Relaxed structures: P-6m2 MoP(10-10) on P63/mmc VP(10-10)

2 cells of MoP(10-10) on 1 of VP(10-10), with [1-210] along [1-210]; the film is strained by −2.6% and −2.9% in the plane and +1.9% along its normal. The learned potential PET-MAD placed the film on the substrate, for up to three pairs of terminations. DFT then relaxed up to 6 Å on each side of the interface, with the rest of the substrate held and the rest of the film rigid, and the same atoms of each slab alone.

The slab of P63/mmc VP(10-10) alone (10 P and 10 V atoms), relaxed in r2SCAN+rVV10:
20
Lattice="3.1373 0 0 0 6.1953 0 0 0 25.92" pbc="T T F"
P 1.565 1.548 6.598
V 3.133 0.105 7.663
V 3.134 2.99 7.664
P 1.567 4.646 8.345
P 0 1.548 9.428
V 1.567 3.119 10.261
V 1.567 6.171 10.261
P 3.137 4.646 11.164
P 1.569 1.549 12.056
V 0 0 12.962
V 0 3.098 12.962
P 1.569 4.646 13.868
P 0 1.549 14.771
V 1.569 0.019 15.675
V 1.569 3.079 15.675
P 0 4.647 16.551
P 1.569 1.549 17.55
V 0 3.168 18.294
V 0.001 6.125 18.294
P 1.569 4.646 19.311

The strained slab of P-6m2 MoP(10-10) alone (10 Mo and 10 P atoms), relaxed in r2SCAN+rVV10:
20
Lattice="3.1373 0 0 0 6.1953 0 0 0 25.6" pbc="T T F"
P 0.005 0 6.576
P 0.005 3.097 6.576
Mo 1.573 1.549 7.689
Mo 1.573 4.646 7.689
P 1.573 0 9.521
P 1.573 3.097 9.521
Mo 0.004 1.549 10.515
Mo 0.004 4.646 10.515
P 0.005 0 12.391
P 0.005 3.097 12.391
Mo 1.573 1.55 13.362
Mo 1.573 4.648 13.362
P 1.573 0.002 15.235
P 1.573 3.1 15.235
Mo 0.005 1.553 16.205
Mo 0.005 4.651 16.205
P 0.006 0.004 18.109
P 0.006 3.101 18.109
Mo 1.574 1.554 18.89
Mo 1.574 4.652 18.89
